Relaxed surfaces of V5S9 (C2/m)

Miller indices refer to the conventional cell with roughly a = 12.9 Å, b = 3.3 Å, c = 23.6 Å, beta = 102.3°. A slab's termination, or an adsorbate's site, needn't be the most stable one. Unless it was free, the lattice is the bulk crystal's, which may come from another functional.

A (100) slab (36 S and 20 V atoms, net moment 28 μB), relaxed in r2SCAN:
56
Lattice="3.3247 0 0 0 24.0444 0 0 0 27.0357" pbc="T T F"
S 0 4.794 7.257
S 0 14.895 8.011
S 1.662 1.939 8.19
S 1.662 12.019 8.506
V 1.662 4.283 8.662
S 0 23.044 8.668
S 0 9.2 9.067
V 1.662 15.78 9.351
S 1.662 20.271 9.443
V 0 1.032 9.634
V 0 13.08 9.744
S 1.662 6.372 9.887
S 0 17.316 10.186
V 1.662 10.429 10.268
V 1.662 22.501 10.303
S 0 3.514 10.439
V 0 7.811 10.883
S 1.662 14.392 11.043
V 0 19.928 11.075
S 1.662 0.619 11.25
S 0 11.633 11.495
V 1.662 4.81 11.733
S 0 21.949 11.965
S 1.662 8.914 12.093
V 1.662 16.735 12.081
S 1.662 19.032 12.525
S 0 6.119 12.712
S 1.662 3.222 13.51
S 0 16.136 13.525
S 1.662 13.239 14.324
S 0 0.325 14.511
S 0 10.444 14.943
V 0 2.622 14.954
S 1.662 21.453 15.071
V 0 14.548 15.303
S 1.662 7.725 15.541
S 0 18.739 15.785
S 0 4.966 15.992
V 1.662 23.474 15.961
V 1.662 11.547 16.153
S 1.662 15.844 16.597
V 0 20.901 16.732
V 0 8.929 16.768
S 1.662 2.042 16.85
S 0 12.986 17.149
V 1.662 6.278 17.291
V 1.662 18.326 17.402
S 0 23.131 17.593
V 0 3.577 17.685
S 1.662 10.158 17.969
V 0 15.075 18.373
S 1.662 20.358 18.367
S 0 7.339 18.53
S 0 17.419 18.846
S 1.662 4.463 19.025
S 1.662 14.564 19.779

A (101) slab (54 S and 30 V atoms, net moment 42 μB), relaxed in r2SCAN:
84
Lattice="3.3247 0 0 0 29.9458 0 0 0 29.1858" pbc="T T F"
S 0 13.043 7.474
S 0 28.793 7.558
S 1.662 15.997 7.739
S 1.662 1.922 7.877
S 0 18.852 8.184
S 0 4.81 8.429
V 1.662 12.171 8.872
S 1.662 7.665 9.038
V 0 14.973 9.044
S 1.662 21.797 9.003
V 0 27.13 9.047
V 1.662 29.912 9.017
S 0 24.852 9.173
V 0 2.677 9.465
S 0 10.669 9.529
V 1.662 17.623 9.455
V 0 20.326 9.844
V 1.662 5.347 10.001
S 1.662 13.746 10.363
S 1.662 27.753 10.366
S 0 0.586 10.545
V 0 8.434 10.461
V 1.662 23.697 10.495
S 0 16.518 10.737
S 1.662 3.33 11.055
S 1.662 19.315 11.162
S 0 6.239 11.522
S 0 22.315 11.716
S 1.662 9.091 12.215
S 1.662 25.142 12.452
S 0 12.11 12.807
S 0 28.063 13.016
S 1.662 14.925 13.395
V 0 7.694 13.486
V 1.662 22.912 13.488
S 1.662 0.881 13.627
V 0 25.993 13.992
V 1.662 11.024 14.063
S 0 17.79 14.226
S 0 3.664 14.269
S 1.662 20.793 14.539
S 1.662 6.574 14.647
V 0 13.683 14.593
V 1.662 28.656 14.593
S 0 23.703 14.916
S 0 9.577 14.959
V 1.662 16.343 15.123
V 0 1.374 15.194
S 1.662 26.486 15.559
V 1.662 4.455 15.697
V 0 19.673 15.7
S 1.662 12.442 15.791
S 0 29.25 16.17
S 0 15.257 16.379
S 1.662 2.225 16.734
S 1.662 18.276 16.971
S 0 5.052 17.47
S 0 21.128 17.664
S 1.662 8.052 18.024
S 1.662 24.037 18.131
S 0 10.849 18.449
S 0 26.781 18.641
V 1.662 3.67 18.691
V 0 18.933 18.725
S 1.662 13.621 18.823
S 1.662 29.56 18.82
V 1.662 22.02 19.185
V 0 7.041 19.341
V 1.662 9.744 19.73
S 0 16.698 19.657
V 0 24.69 19.721
S 0 2.515 20.013
V 0 0.237 20.139
V 0 12.394 20.142
S 1.662 19.702 20.148
S 1.662 5.57 20.183
V 1.662 27.401 20.169
V 1.662 15.196 20.314
S 0 22.557 20.757
S 0 8.515 21.002
S 1.662 25.445 21.309
S 1.662 11.37 21.447
S 0 28.52 21.628
S 0 14.324 21.712

A (11-4) slab (72 S and 40 V atoms, net moment 56 μB), relaxed in r2SCAN with the first 38 atoms held:
112
Lattice="6.6974 0 0 2.2119 25.9926 0 0 0 25.2153" pbc="T T F"
V 0.813 1.264 11.033
V 5.187 14.336 11.048
V 7.124 17.294 11.14
V 4.403 18.76 11.082
V 2.856 4.396 11.241
V 6.833 5.862 11.184
V 3.629 11.578 11.162
V 8.084 24.574 11.162
V 2.072 8.82 11.276
V 6.446 21.892 11.29
S 5.487 0.726 12.103
S 0.649 3.628 12.146
S 2.263 6.581 12.144
S 5.674 12.307 12.103
S 7.317 15.173 12.066
S 2.453 18.048 12.088
S 4.453 20.891 12.142
S 4.067 9.443 12.151
S 6.006 23.905 12.152
S 1.981 0.847 13.073
S 3.981 3.69 13.128
S 5.815 6.565 13.149
S 7.457 9.431 13.112
S 2.366 12.295 13.064
S 4.17 15.157 13.072
S 5.785 18.11 13.069
S 7.644 21.012 13.112
S 2.639 23.825 13.063
V 4.362 12.918 13.939
V 2.199 25.838 13.925
V 6.298 15.876 14.031
V 3.577 17.342 13.974
V 2.031 2.978 14.133
V 6.008 4.444 14.076
V 2.804 10.16 14.053
V 7.259 23.156 14.053
V 1.247 7.402 14.168
V 5.621 20.474 14.182
S 1.757 0.889 7.113
S 3.219 4.005 7.127
S 1.14 9.172 7.141
S 2.691 12.091 7.063
S 4.582 14.86 7.056
S 2.325 23.928 7.086
S 5.989 18.034 7.186
S 7.378 20.9 7.295
S 5.708 6.516 7.463
V 1.84 2.679 8.378
V 3.837 5.776 8.418
V 2.698 10.326 8.415
V 4.262 13.008 8.45
V 5.99 16.032 8.368
V 7.87 18.754 8.409
V 5.444 20.152 8.388
V 2.363 25.768 8.434
V 0.837 7.397 8.469
V 7.523 23.053 8.515
S 3.352 19.441 9.03
S 6.393 2.061 9.095
S 1.47 16.536 9.105
S 1.456 5.132 9.237
S 3.125 7.994 9.15
S 4.823 10.872 9.165
S 6.401 13.729 9.17
S 5.345 22.385 9.168
S 6.932 25.211 9.169
S 2.94 2.175 10.214
S 4.843 5.036 10.243
S 1.53 10.887 10.209
S 3.097 13.743 10.171
S 4.886 16.6 10.198
S 3.55 25.161 10.199
S 6.559 8.06 10.309
S 6.669 19.553 10.25
S 8.579 22.36 10.307
S 6.572 13.678 14.906
S 6.764 25.371 14.908
S 6.463 2.185 14.965
S 1.548 5.138 15.018
S 3.336 7.995 15.044
S 4.904 10.851 15.006
S 1.591 16.702 14.972
S 3.494 19.563 15.001
S 5.096 22.569 15.016
S 6.73 8.009 16.045
S 1.611 10.866 16.05
S 4.978 16.606 15.978
S 8.411 22.52 16.046
S 3.3 25.346 16.047
S 4.964 5.202 16.111
S 3.309 13.744 16.065
S 6.738 19.677 16.12
S 3.082 2.297 16.185
V 5.597 14.341 16.747
V 7.82 24.678 16.701
V 0.99 1.586 16.827
V 5.261 2.984 16.806
V 7.141 5.706 16.848
V 2.172 8.73 16.766
V 3.736 11.412 16.8
V 2.597 15.962 16.797
V 4.594 19.059 16.838
V 6.283 21.962 16.781
S 7.423 15.222 17.752
S 5.754 0.838 17.92
S 0.445 3.704 18.029
S 5.294 12.566 18.075
S 3.215 17.733 18.089
S 4.676 20.849 18.102
S 6.321 23.803 18.13
S 1.852 6.878 18.159
S 3.743 9.647 18.153

A (001) slab (18 S and 10 V atoms, net moment 14 μB), relaxed in r2SCAN with the first 15 atoms held:
28
Lattice="3.3247 0 0 -1.6624 6.4879 0 0 0 35.808" pbc="T T F"
S 0 4.471 12.503
S 1.662 1.482 12.915
V 1.662 3.593 13.984
S 1.662 5.704 15.053
S 0 2.715 15.465
V 0 4.775 16.41
S 1.662 0.485 17.61
S 1.662 4.151 18.039
V 1.662 6.348 19.106
S 0 1.952 20.201
V 1.662 3.539 20.397
S 0 5.392 20.688
S 1.662 3.591 22.777
S 0 0.398 23.313
V 0 5.223 23.301
S 0 2.071 7.145
S 0 5.348 7.501
V 1.662 3.727 7.8
V 1.662 0.962 8.689
S 1.662 3.138 9.948
S 0 0.346 10.203
V 0 2.399 11.589
S 0 4.759 25.513
V 1.662 6.449 25.609
S 1.662 1.735 25.816
V 1.662 1.347 27.956
S 1.662 6.144 28.016
S 0 2.622 28.843

A (114) slab (72 S and 40 V atoms, net moment 56 μB), relaxed in r2SCAN with the first 48 atoms held:
112
Lattice="6.6974 0 0 2.3076 27.38 0 0 0 26.5032" pbc="T T F"
S 5.66 13.531 11.136
V 3.532 12.335 11.23
V 4.498 25.887 11.259
S 1.505 11.131 11.36
V 3.409 2.043 11.469
V 4.643 15.68 11.525
S 6.639 16.753 11.467
S 2.514 14.372 11.688
S 7.42 19.928 11.767
V 4.222 5.053 11.879
V 5.376 18.743 11.879
S 3.331 17.558 11.991
S 8.238 23.115 12.07
V 6.108 21.806 12.233
V 5.035 8.064 12.289
S 4.112 20.734 12.291
S 2.548 26.355 12.398
V 6.253 11.6 12.499
V 7.219 25.151 12.528
S 5.091 23.956 12.622
S 1.416 2.226 12.77
S 5.88 27.217 12.871
S 2.144 5.532 12.974
S 4.607 3.111 13.187
S 3.011 8.68 13.317
S 5.474 6.259 13.529
S 4.046 11.953 13.632
S 6.202 9.564 13.733
S 4.835 15.215 13.881
V 1.366 0.191 14.004
V 2.707 14.02 13.975
S 7.378 12.815 14.105
V 2.584 3.727 14.214
S 5.814 18.437 14.212
V 3.818 17.365 14.27
S 1.688 16.056 14.433
S 6.595 21.613 14.512
V 3.397 6.738 14.624
V 4.55 20.428 14.624
S 2.506 19.243 14.737
S 7.412 24.799 14.815
V 4.209 9.748 15.035
S 3.287 22.418 15.036
V 5.283 23.491 14.978
S 6.113 0.66 15.143
V 5.428 13.284 15.245
V 6.394 26.835 15.273
S 4.266 25.64 15.367
S 5.927 26.048 7.294
S 4.248 2.033 7.451
S 5.058 5.284 7.735
S 6.903 15.22 8.143
S 5.688 8.658 8.21
S 6.452 11.782 8.233
S 2.436 9.559 8.547
S 8.035 18.313 8.637
V 3.999 0.36 8.838
V 4.489 10.649 8.767
S 3.326 12.701 8.835
V 5.343 24.467 8.779
S 2.105 21.503 8.886
V 5.394 13.736 8.957
V 4.801 3.526 9.181
S 4.185 15.886 9.259
V 6.21 17.106 9.327
V 5.514 6.563 9.518
S 4.995 19.07 9.475
S 3.265 24.732 9.53
V 7.261 9.84 9.562
V 7.087 20.096 9.563
S 5.881 22.299 9.656
V 8.018 23.336 9.907
S 2.119 0.602 9.964
S 2.864 3.9 10.199
S 6.815 25.55 10.153
S 5.411 1.492 10.306
S 3.675 7.043 10.606
S 6.217 4.661 10.654
S 7.002 7.819 10.844
S 4.887 10.267 10.945
S 2.731 1.524 15.558
S 0.617 3.972 15.66
S 1.401 7.13 15.849
S 3.943 4.748 15.897
S 2.208 10.299 16.197
S 4.755 7.891 16.305
S 3.111 13.621 16.351
S 5.5 11.189 16.539
V 1.908 15.835 16.596
S 4.045 16.872 16.847
V 0.358 1.951 16.941
V 2.839 19.075 16.941
V 2.104 5.228 16.985
S 6.661 14.439 16.974
S 4.931 20.1 17.029
V 3.716 22.065 17.176
S 5.741 23.284 17.244
V 2.817 8.265 17.322
V 4.532 25.435 17.546
S 7.821 17.668 17.617
V 3.13 1.142 17.736
V 3.619 11.431 17.665
V 4.583 14.704 17.725
S 6.6 26.47 17.668
S 1.891 20.858 17.866
S 5.183 2.232 17.957
S 1.166 0.009 18.27
S 1.93 3.133 18.294
S 3.023 23.951 18.36
S 2.561 6.507 18.768
S 3.37 9.758 19.053
S 3.999 13.123 19.209

A (31-5) slab (90 S and 50 V atoms, net moment 70 μB), relaxed in r2SCAN with the first 59 atoms held:
140
Lattice="8.1831 0 0 -1.645 25.2539 0 0 0 28.4464" pbc="T T F"
V 6.39 6.184 11.802
V 0.191 13.131 11.787
V 2.174 20.077 11.772
S 3.908 5.843 11.866
S -0.097 19.761 12.021
S 2.654 9.056 12.152
V 2.141 15.601 12.162
S -1.33 23 12.335
S 5.905 8.507 12.359
S 4.674 11.627 12.626
V 4.522 22.872 12.612
S 2.215 22.264 12.711
S 2.376 0.255 12.818
S -0.126 11.054 12.934
V 4.401 18.23 12.861
V 0 0 13.005
V 2.137 7.024 13.15
S 6.664 14.2 13.077
S 4.162 24.998 13.192
S 4.323 2.99 13.3
V 2.016 2.382 13.398
S 1.864 13.627 13.385
S 7.868 2.254 13.675
S 0.633 16.747 13.651
V 4.397 9.653 13.848
S 3.884 16.198 13.859
S 6.635 5.493 13.989
S 2.63 19.411 14.145
V 4.364 5.177 14.238
V 6.347 12.123 14.223
V 0.148 19.07 14.208
S 1.882 4.836 14.302
S 6.06 18.754 14.457
S 0.628 8.049 14.588
V 0.115 14.593 14.598
S 3.879 7.499 14.795
S 4.827 21.992 14.771
V 2.496 21.865 15.048
S 2.648 10.62 15.062
S 0.189 21.257 15.147
V 2.375 17.222 15.296
S -1.295 24.502 15.254
S 6.031 10.047 15.37
V 4.512 24.247 15.441
S 4.638 13.193 15.513
V 0.111 6.017 15.586
S 2.136 23.991 15.628
S 2.296 1.983 15.735
V -0.01 1.375 15.834
S -0.162 12.619 15.82
S 5.842 1.247 16.111
S 6.79 15.74 16.087
V 2.371 8.646 16.284
S 1.858 15.19 16.295
S 4.609 4.485 16.425
V 6.305 18.062 16.644
S 0.604 18.403 16.581
V 2.338 4.17 16.674
V 4.321 11.116 16.659
S 3.91 0.013 7.079
S 7.28 10.509 7.191
S -1.438 24.055 7.507
S 1.03 13.29 7.585
S 6.183 2.539 7.661
V 0.369 24.985 8.084
S -0.02 5.218 8.184
S 3.171 15.79 8.207
S 1.634 1.86 8.435
V 4.062 2.05 8.392
V 6.406 9.198 8.689
S 3.759 4.319 8.787
V 6.087 4.4 8.849
S 4.84 18.722 8.774
V 0.207 11.719 8.928
S 2.473 7.432 9.155
S 6.65 21.208 9.241
S 5.948 6.951 9.309
V 2.035 14.181 9.434
V 0.384 7.031 9.455
S 2.115 20.691 9.568
V 4.315 21.042 9.636
S 4.686 10.123 9.682
V 4.141 16.871 9.943
S -0.013 9.478 10.029
V 6.466 23.448 10.008
S 0.697 24.019 9.996
S 6.727 12.637 10.105
S 4.188 23.319 10.166
S 4.37 1.28 10.442
S 1.92 12.081 10.424
S 0.456 15.241 10.562
V 6.266 19.257 10.58
S 7.843 0.543 10.724
V 1.903 1.088 10.715
V 4.144 8.016 10.704
S 3.832 14.632 10.902
V 3.922 3.473 11.038
S 6.389 3.903 10.955
S 2.567 17.785 11.195
S 1.601 3.309 11.282
V 6.454 10.636 11.382
S 5.946 17.105 11.417
S 0.485 6.448 11.58
S 4.691 20.44 11.825
S -0.176 3.785 16.614
S 4.043 17.767 16.959
S 6.718 7.054 17.072
V 6.253 13.555 17.066
S 1.919 6.437 17.248
V 0.431 20.892 17.302
S 2.761 21.046 17.329
S 0.643 9.5 17.566
V 0.468 16.236 17.605
V 2.544 23.398 17.73
S 4.851 23.559 17.736
V 6.411 4.885 17.912
S 4.055 8.942 17.86
S 6.693 19.916 17.999
S 2.486 12.02 18.074
V 6.1 0.578 18.167
S 0.255 0.838 18.253
S 5.946 11.578 18.365
S 4.298 14.53 18.375
S 0.349 22.769 18.386
V 0.318 7.254 18.546
V 0.242 3.132 18.756
S 2.407 3.474 18.886
S -0.454 14.456 18.916
V 3.711 16.696 18.897
S 4.095 0.02 19.02
V 2.438 9.904 19.026
S 6.114 2.792 19.198
S 1.666 17.017 19.485
V 4.176 12.301 19.552
S -0.345 5.369 19.711
V 5.792 14.921 19.932
S 1.304 8.32 20.278
S 5.369 17.03 20.374
S 3.519 10.659 20.88
S 5.188 13.467 21.375

A (11-3) slab (72 S and 40 V atoms, net moment 56 μB), relaxed in r2SCAN with the first 43 atoms held:
112
Lattice="6.6974 0 0 1.3867 24.7439 0 0 0 27.7825" pbc="T T F"
V 3.577 17.89 11.602
S 5.487 1.169 11.687
S 0.759 9.932 11.671
V 6.298 16.44 11.831
S 5.815 7.09 12.043
V 4.362 13.492 12.085
S 5.181 23.125 12.064
S 3.981 4.233 12.357
S 3.628 20.13 12.406
V 2.804 10.766 12.521
S 1.981 1.402 12.636
S 1.627 17.3 12.684
V 1.247 8.041 12.957
S 6.491 14.442 12.999
S 1.814 23.152 12.978
V 6.008 5.092 13.211
V 2.031 3.643 13.439
S 4.849 11.6 13.37
S 6.819 20.364 13.355
V 6.685 0.507 13.598
S 4.96 17.476 13.652
S 3.242 8.762 13.753
S 3.345 14.544 13.999
V 6.434 22.603 14.04
S 1.438 5.918 14.08
S 1.541 11.7 14.326
S 6.521 2.986 14.427
V 4.796 19.954 14.481
V 2.752 16.819 14.64
S 4.662 0.098 14.724
S 6.632 8.862 14.709
V 5.473 15.37 14.868
S 4.989 6.019 15.081
V 3.537 12.421 15.123
S 4.356 22.054 15.101
S 3.156 3.162 15.395
S 2.803 19.059 15.443
V 1.979 9.696 15.558
S 1.155 0.332 15.673
S 7.5 16.229 15.722
V 0.421 6.97 15.994
S 5.666 13.372 16.036
S 7.686 22.081 16.015
S 1.307 22.767 6.969
S 6.533 19.562 7.562
S 5.157 16.692 7.82
S 3.765 13.537 8.061
S 6.544 1.818 8.161
V 7.899 24.462 8.339
S 1.905 10.787 8.378
V 6.566 21.753 8.578
S 7.119 7.879 8.737
V 4.61 18.94 8.762
V 7.039 17.549 8.944
S 5.917 24.017 9.112
V 5.172 14.851 9.237
S 4.434 21.228 9.325
S 4.962 5.299 9.389
S 2.681 2.736 9.463
S 2.517 18.304 9.488
V 3.446 11.865 9.657
V 1.92 9.18 9.93
S 7.345 15.44 9.906
S 2.642 24.168 9.978
V 6.825 6.289 10.286
S 5.584 12.666 10.297
V 3.111 4.691 10.382
S 7.701 21.352 10.408
V 0.85 1.683 10.574
S 4.029 9.837 10.624
S 5.836 18.566 10.682
S 2.372 6.983 10.927
S 4.06 15.637 10.979
V 7.252 23.71 11.069
S 0.696 4.14 11.311
S 2.273 12.793 11.279
V 5.599 21.001 11.491
V 5.165 4.075 16.302
V 1.205 2.588 16.446
S 4.08 10.511 16.436
V 7.286 24.178 16.512
S 5.963 19.269 16.555
S 4.144 16.318 16.725
S 2.501 7.654 16.807
S 0.736 4.842 17.087
S 2.443 13.495 17.149
V 5.482 21.488 17.178
V 3.855 18.822 17.345
S 5.648 1.922 17.393
S 0.806 10.615 17.49
S 5.189 23.894 17.613
V 1.758 15.763 17.672
S 5.875 7.826 17.802
V 4.707 14.211 17.806
S 4.185 5.041 18.214
V 2.916 11.294 18.155
S 3.527 20.748 18.255
V 1.312 8.511 18.467
S 2.273 2.184 18.555
S 1.877 24.024 18.603
S 6.581 15.184 18.673
V 6.419 5.762 18.822
S 2.432 17.628 18.762
V 4.417 2.895 19.12
V 0.198 1.577 19.334
V 6.544 23.689 19.3
S 4.374 12.617 19.351
S 6.393 21.626 19.638
S 2.876 9.704 19.693
S 1.161 6.89 20.1
S 6.282 3.782 20.225
S 4.931 0.814 20.554

A (11-1) slab (72 S and 40 V atoms, net moment 56 μB), relaxed in r2SCAN with the first 45 atoms held:
112
Lattice="6.6974 0 0 -0.2638 23.405 0 0 0 27.6141" pbc="T T F"
S 1.981 2.567 11.532
S -0.066 10.309 11.598
S 4.134 18.108 11.552
V 2.031 4.939 11.726
S 5.666 15.009 11.709
V 3.971 20.716 11.709
S 1.438 7.302 11.754
S 3.531 22.905 11.763
V 1.979 11.334 12.201
S 2.52 15.366 12.649
S 0.164 23.168 12.639
V -0.012 1.952 12.694
S 4.989 7.66 12.694
V 1.927 17.73 12.677
S 4.024 12.36 12.805
S 6.521 4.561 12.851
S 1.977 20.102 12.871
V 0.421 8.815 13.33
V 4.648 16.389 13.274
S 3.156 4.982 13.739
S 0.716 12.705 13.703
S 5.169 20.574 13.727
V 4.783 22.914 13.807
S 4.662 1.849 13.887
S 2.417 9.718 13.912
S -0.023 17.441 13.875
V 5.182 6.034 14.341
V 2.711 13.608 14.284
S 1.155 2.321 14.743
S 5.806 10.063 14.809
S 3.309 17.862 14.763
V 1.206 4.693 14.937
S 4.841 14.763 14.92
V 3.145 20.471 14.92
S 0.613 7.057 14.966
S 2.705 22.66 14.975
V 1.154 11.089 15.413
V 5.86 1.707 15.905
S 4.164 7.415 15.905
S 1.695 15.121 15.86
V 1.102 17.485 15.888
S 6.036 22.923 15.851
S 3.199 12.115 16.017
S 5.696 4.316 16.062
S 1.152 19.856 16.082
S 6.254 21.172 6.911
S 1.713 6.495 6.952
S 6.565 1.706 7.087
S 4.937 5.339 7.111
S 3.129 12.921 7.097
V 6.216 23.149 7.823
S 6.252 15.202 8.023
V -0.058 6.136 8.108
S 2.711 2.845 8.172
S 1.241 10.265 8.185
S 4.74 18.291 8.19
V 4.45 14.081 8.339
V 2.913 5.028 8.371
V 4.779 20.593 8.707
S 4.242 22.98 8.684
V 2.74 11.648 9.128
S 6.02 7.84 9.342
S 3.27 15.602 9.414
V 0.881 2.157 9.483
S 0.978 23.262 9.487
S 0.62 4.676 9.611
V 2.962 18.114 9.629
S 2.679 20.41 9.615
S 4.92 12.463 9.735
V 5.524 16.561 9.913
V 1.185 9.168 10.164
S 3.903 5.32 10.445
S 1.531 12.966 10.439
S 0.859 17.63 10.497
S 5.501 2.091 10.632
S 5.993 20.728 10.564
S 3.262 9.956 10.661
V 5.592 23.217 10.671
V 3.603 13.879 11.123
V 5.977 6.232 11.204
V 3.864 16.186 16.425
V 6.224 8.545 16.498
S 3.799 1.723 17.007
S -0.127 12.463 16.954
S 2.303 4.79 17.077
S 4.313 20.403 17.122
V 3.883 22.706 17.098
S 1.598 9.454 17.18
S 5.964 17.128 17.214
V 1.948 13.255 17.453
V 4.318 5.843 17.68
S 0.528 2.009 17.877
S 4.908 9.955 17.889
V 0.212 4.37 17.985
S 2.591 17.725 17.972
V 2.194 20.286 17.966
S 6.564 6.803 18.205
S 3.856 14.561 18.263
S 1.858 22.373 18.264
V 0.39 10.772 18.492
V 5.2 1.888 18.685
V 5.379 8.33 19.284
V 0.351 17.434 19.258
S 1.89 12.161 19.432
S 5.075 4.01 19.47
V 3.27 16.282 19.484
S 4.793 23.354 19.473
S 3.592 7.189 19.598
S 0.812 19.593 19.667
S 0.001 9.493 20.525
S 4.979 17.1 20.471
S 1.478 15.905 20.619

A (10-1) slab (36 S and 20 V atoms, net moment 28 μB), relaxed in r2SCAN with the first 26 atoms held:
56
Lattice="3.3247 0 0 0 24.4183 0 0 0 29.3559" pbc="T T F"
S 0 5.785 11.839
S 0 22.066 11.886
S 0 13.883 11.981
S 1.662 0.349 13.269
S 1.662 8.499 13.304
V 1.662 6.064 13.414
V 0 10.239 13.421
S 1.662 16.589 13.481
V 1.662 22.543 13.479
V 0 18.203 13.638
S 1.662 11.809 13.91
S 1.662 19.996 14.086
S 1.662 3.805 14.164
S 0 22.523 15.192
S 0 6.331 15.27
S 0 14.519 15.446
V 1.662 8.125 15.718
V 0 3.784 15.877
S 0 9.739 15.875
V 1.662 16.089 15.935
V 0 20.264 15.942
S 0 1.561 16.087
S 0 17.829 16.051
S 1.662 12.445 17.375
S 1.662 4.262 17.47
S 1.662 20.542 17.517
S 0 14.766 7.256
V 1.662 16.247 7.871
S 0 18.067 7.955
S 0 2.394 8.186
S 1.662 12.589 9.229
V 1.662 1.844 9.636
V 0 14.128 9.718
V 1.662 18.223 9.817
S 1.662 24.085 9.847
S 1.662 15.912 10.089
S 0 2.354 11.248
S 0 10.527 11.166
S 0 18.771 11.304
V 1.662 12.203 11.581
V 0 24.39 11.613
V 1.662 1.938 17.743
V 0 14.125 17.775
S 1.662 7.557 18.052
S 1.662 23.974 18.108
S 1.662 15.801 18.19
S 0 10.415 19.267
S 0 2.242 19.509
V 0 8.105 19.539
V 1.662 12.199 19.638
V 0 0.065 19.72
S 0 13.739 20.127
S 1.662 23.934 21.17
S 1.662 8.26 21.401
V 0 10.081 21.485
S 1.662 11.561 22.1

A (113) slab (72 S and 40 V atoms, net moment 56 μB), relaxed in r2SCAN with the first 49 atoms held:
112
Lattice="6.6974 0 0 3.1328 25.8418 0 0 0 27.7201" pbc="T T F"
S 6.552 13.015 11.412
V 1.882 14.226 11.411
S 4.01 15.425 11.444
S 1.922 1.625 11.715
S 6.463 4.011 11.868
V 3.384 9.866 12.01
S 7.561 16.202 12.082
V 2.993 17.521 12.059
S 4.988 18.593 12.115
S 2.957 4.846 12.376
S 7.191 7.276 12.422
V 4.602 13.36 12.595
S 8.378 19.339 12.723
V 3.725 20.529 12.737
S 5.77 21.719 12.751
V 6.413 1.856 12.879
S 3.824 7.94 13.051
S 1.361 10.37 13.097
S 9.159 22.464 13.358
V 4.458 23.537 13.414
S 6.587 24.855 13.391
V 0.933 5.35 13.463
S 4.552 11.205 13.605
S 2.395 13.591 13.759
S 3.441 25.633 14.029
V 2.436 0.99 14.063
S 4.463 2.201 14.062
V 1.746 8.3 14.191
S 5.727 14.398 14.32
V 7.754 15.61 14.319
S 3.184 16.808 14.353
S 1.097 3.008 14.623
S 5.638 5.394 14.777
V 2.559 11.25 14.919
S 6.736 17.586 14.99
V 8.865 18.904 14.968
S 4.163 19.977 15.024
S 2.131 6.229 15.285
S 6.366 8.659 15.33
V 3.777 14.743 15.503
S 7.553 20.722 15.631
V 2.9 21.912 15.645
S 4.945 23.102 15.659
V 5.587 3.239 15.787
S 2.999 9.323 15.96
S 7.233 11.753 16.005
S 2.629 0.397 16.3
S 8.334 23.848 16.266
V 3.632 24.92 16.322
S 3.417 7.353 7.215
S 4.039 10.89 7.987
S 7.488 11.743 8.445
S 4.804 13.99 8.366
S 0.869 0.865 8.465
S 5.255 17.397 8.627
V 3.213 5.82 8.737
V 2.834 12.819 8.782
S 3.422 3.67 8.907
V 3.899 8.762 9.113
S 8.37 14.841 9.064
V 3.744 15.848 9.296
V 5.616 11.93 9.485
S 6.445 20.36 9.503
S 1.201 5.965 9.594
S 2.528 17.945 9.824
V 4.551 19.127 10.018
S 7.112 23.555 10.065
S 4.598 6.717 10.175
S 2.031 9.075 10.225
V 0.5 0.401 10.402
S 3.365 21.08 10.354
S 5.372 9.803 10.578
V 5.474 22.015 10.56
V 1.819 3.957 10.701
S 3.238 12.203 10.907
S 4.205 24.142 10.943
S 5.146 0.833 11.055
V 2.541 6.988 11.314
V 6.311 25.291 11.264
V 6.829 6.708 16.275
S 3.86 12.547 16.541
S 8.158 14.983 16.628
S 6.09 1.155 16.869
V 1.628 2.346 17.078
S 3.704 3.497 17.092
V 6.957 17.134 17.118
V 7.664 9.728 17.168
S 5.017 15.701 17.346
S 7.002 4.373 17.491
S 2.401 18.148 17.465
S 4.742 6.681 17.57
V 1.952 12.658 17.642
V 7.877 20.29 17.799
S 3.242 21.345 18.016
S 1.441 7.501 18.104
V 2.938 15.907 18.112
S 6.186 18.825 18.371
V 8.735 23.335 18.387
S 4.092 24.454 18.584
V 4.703 4.624 18.886
S 2.029 10.935 18.902
S 6.965 21.957 18.944
V 6.358 0.56 18.981
V 6.156 7.496 18.999
S 5.769 9.559 19.023
S 1.746 1.696 19.337
S 2.337 14.179 19.396
V 0.749 3.821 19.647
S 7.882 25.042 19.698
S 2.768 4.792 19.879
S 5.509 2.596 20.026
S 6.165 5.818 20.504
